Relaxed structures from a DFT study of a free-standing 1.25 nm diameter [100] nanowire of NbAs (I41md); 24 atoms per repeat

They can include metastable forms, forms that only their symmetry keeps from distorting, and reference structures, such as a clean host or a free molecule. Many lattices were held, and may come from another functional.

A wire (12 As and 12 Nb atoms), relaxed in PBEsol:
24
Lattice="3.4692 0 0 0 23.3 0 0 -11.65 20.1784" pbc="T F F"
Nb 0 3.166 5.384
Nb 0 6.732 5.699
As 1.735 8.616 5.877
As 1.735 4.884 6.092
As 1.735 1.546 6.213
Nb 0 8.325 7.95
Nb 0 4.992 8.093
Nb 0 1.529 8.195
As 1.735 10.171 8.731
As 1.735 3.287 9.044
As 1.735 6.728 9.117
As 1.735 -0.259 9.28
Nb 1.735 1.606 10.873
Nb 1.735 11.304 10.884
Nb 1.735 4.973 11.066
Nb 1.735 8.616 11.061
As 0 6.767 11.903
As 0 3.117 12.048
As 0 10.58 12.463
Nb 1.735 3.918 13.778
Nb 1.735 6.633 13.847
Nb 1.735 9.361 13.873
As 0 5.056 15.292
As 0 8.15 15.378

A wire (12 As and 12 Nb atoms), relaxed in r2SCAN:
24
Lattice="3.4692 0 0 0 23.3 0 0 -11.65 20.1784" pbc="T F F"
Nb 3.107 3.082 5.732
Nb 3.107 6.958 5.698
As 1.372 5.019 5.848
As 1.372 8.83 5.906
As 1.371 1.123 5.965
Nb 3.105 1.617 7.948
Nb 3.106 5.065 7.975
Nb 3.105 8.473 8.032
As 1.369 10.374 8.751
As 1.371 3.318 8.959
As 1.37 6.758 9.059
As 3.101 -0.081 9.934
Nb 3.101 10.634 10.663
Nb 1.367 1.573 10.782
Nb 1.369 8.532 10.997
Nb 1.368 5.011 11.068
As 3.101 3.169 11.976
As 3.102 6.748 12.068
As 1.365 10.831 12.611
Nb 3.096 9.023 13.575
Nb 1.366 3.76 13.8
Nb 1.368 6.472 13.983
As 3.1 4.913 15.366
As 1.36 8.598 15.447

A wire (12 As and 12 Nb atoms, net moment 0.6 μB), relaxed in r2SCAN:
24
Lattice="3.4692 0 0 0 23.3 0 0 -11.65 20.1784" pbc="T F F"
Nb 3.107 3.082 5.733
Nb 3.107 6.958 5.698
As 1.372 5.019 5.848
As 1.372 8.83 5.905
As 1.371 1.123 5.965
Nb 3.105 1.618 7.948
Nb 3.106 5.065 7.975
Nb 3.105 8.473 8.033
As 1.368 10.374 8.75
As 1.37 3.318 8.958
As 1.37 6.758 9.058
As 3.101 -0.082 9.934
Nb 3.101 10.634 10.661
Nb 1.367 1.573 10.782
Nb 1.369 8.531 10.999
Nb 1.368 5.011 11.069
As 3.101 3.168 11.976
As 3.102 6.748 12.067
As 1.365 10.833 12.613
Nb 3.097 9.022 13.573
Nb 1.366 3.759 13.8
Nb 1.368 6.472 13.983
As 3.101 4.913 15.365
As 1.36 8.598 15.448
